Relaxed surfaces of ScHf2N3 (P-3m1)

Miller indices refer to the conventional cell with roughly a = 3.2 Å, c = 7.8 Å. A slab's termination, or an adsorbate's site, needn't be the most stable one. Unless it was free, the lattice is the bulk crystal's, which may come from another functional.

A (10-12) slab (8 Hf, 12 N and 4 Sc atoms), relaxed in RPBE:
24
Lattice="3.2252 0 0 0 9.6853 0 0 0 21.8696" pbc="T T F"
N 1.613 1.627 7.459
N 1.613 4.801 7.491
N 1.613 8.124 7.518
Hf 0 0.011 7.629
Hf 0 3.256 7.633
Sc 0 6.448 7.6
N 0 0.009 9.712
N 0 3.235 9.727
N 0 6.468 9.73
Hf 1.613 1.629 9.852
Sc 1.613 4.876 9.85
Hf 1.613 8.049 9.853
Hf 0 0.045 12.017
Sc 0 3.218 12.019
Hf 0 6.465 12.017
N 1.613 1.625 12.14
N 1.613 4.859 12.143
N 1.613 8.085 12.157
Hf 1.613 4.838 14.237
Hf 1.613 8.083 14.24
Sc 1.613 1.646 14.269
N 0 3.293 14.379
N 0 6.466 14.41
N 0 9.655 14.352

A (10-12) slab with CO added as an adsorbate (1 C, 16 Hf, 24 N, 1 O and 8 Sc atoms), relaxed in RPBE with the first 24 atoms held:
50
Lattice="6.4504 0 0 0 9.6853 0 0 0 21.8696" pbc="T T F"
N 1.613 1.627 6.209
N 4.838 1.627 6.209
N 1.613 4.801 6.241
N 4.838 4.801 6.241
N 1.613 8.124 6.268
N 4.838 8.124 6.268
Hf 0 0.011 6.379
Hf 3.225 0.011 6.379
Hf 0 3.256 6.383
Hf 3.225 3.256 6.383
Sc 0 6.448 6.35
Sc 3.225 6.448 6.35
N 0 0.009 8.462
N 3.225 0.009 8.462
N 0 3.235 8.477
N 3.225 3.235 8.477
N 0 6.468 8.48
N 3.225 6.468 8.48
Hf 1.613 1.629 8.602
Hf 4.838 1.629 8.602
Sc 1.613 4.876 8.6
Sc 4.838 4.876 8.6
Hf 1.613 8.049 8.603
Hf 4.838 8.049 8.603
Hf 0.011 0.024 10.791
Hf 3.214 0.024 10.791
Sc 3.226 3.214 10.762
Sc 6.45 3.214 10.762
Hf 0.013 6.483 10.79
Hf 3.213 6.483 10.79
N 1.613 1.617 10.894
N 4.838 1.616 10.883
N 1.613 4.864 10.898
N 4.838 4.865 10.885
N 1.613 8.084 10.879
N 4.838 8.082 10.924
Sc 1.612 1.638 13.028
Sc 4.838 1.639 13.015
Hf 1.612 4.827 12.994
Hf 4.838 4.836 12.978
Hf 4.838 8.093 13.012
N 0.003 3.289 13.119
N 3.222 3.289 13.12
N 3.247 6.434 13.124
N 6.429 6.435 13.124
Hf 1.613 8.071 13.118
N 3.247 9.678 13.075
N 6.428 9.678 13.075
C 1.611 7.973 15.431
O 1.61 7.861 16.591

A (10-12) slab with CO added as an adsorbate (1 C, 16 Hf, 24 N, 1 O and 8 Sc atoms), relaxed in RPBE with the first 24 atoms held:
50
Lattice="6.4504 0 0 0 9.6853 0 0 0 21.8696" pbc="T T F"
N 1.613 1.627 6.209
N 4.838 1.627 6.209
N 1.613 4.801 6.241
N 4.838 4.801 6.241
N 1.613 8.124 6.268
N 4.838 8.124 6.268
Hf 0 0.011 6.379
Hf 3.225 0.011 6.379
Hf 0 3.256 6.383
Hf 3.225 3.256 6.383
Sc 0 6.448 6.35
Sc 3.225 6.448 6.35
N 0 0.009 8.462
N 3.225 0.009 8.462
N 0 3.235 8.477
N 3.225 3.235 8.477
N 0 6.468 8.48
N 3.225 6.468 8.48
Hf 1.613 1.629 8.602
Hf 4.838 1.629 8.602
Sc 1.613 4.876 8.6
Sc 4.838 4.876 8.6
Hf 1.613 8.049 8.603
Hf 4.838 8.049 8.603
Hf 3.222 0.007 10.807
Hf 6.441 0.026 10.802
Sc 0 3.215 10.762
Sc 3.228 3.213 10.758
Hf 3.225 6.494 10.789
Hf 6.443 6.483 10.795
N 1.611 1.614 10.881
N 4.837 1.613 10.887
N 1.611 4.865 10.889
N 4.84 4.868 10.897
N 1.62 8.08 10.944
N 4.827 8.081 10.929
N 0.011 0.1 13
Sc 1.615 1.638 13.017
Sc 4.84 1.635 13.027
Hf 1.616 4.827 12.98
Hf 4.839 4.824 12.988
N 0.013 6.349 13.037
N 0 3.29 13.115
N 3.228 3.29 13.112
N 3.219 6.449 13.131
N 3.215 9.665 13.082
Hf 1.546 8.09 13.159
Hf 4.893 8.087 13.168
C 6.268 8.133 14.936
O 0.913 8.138 15.482
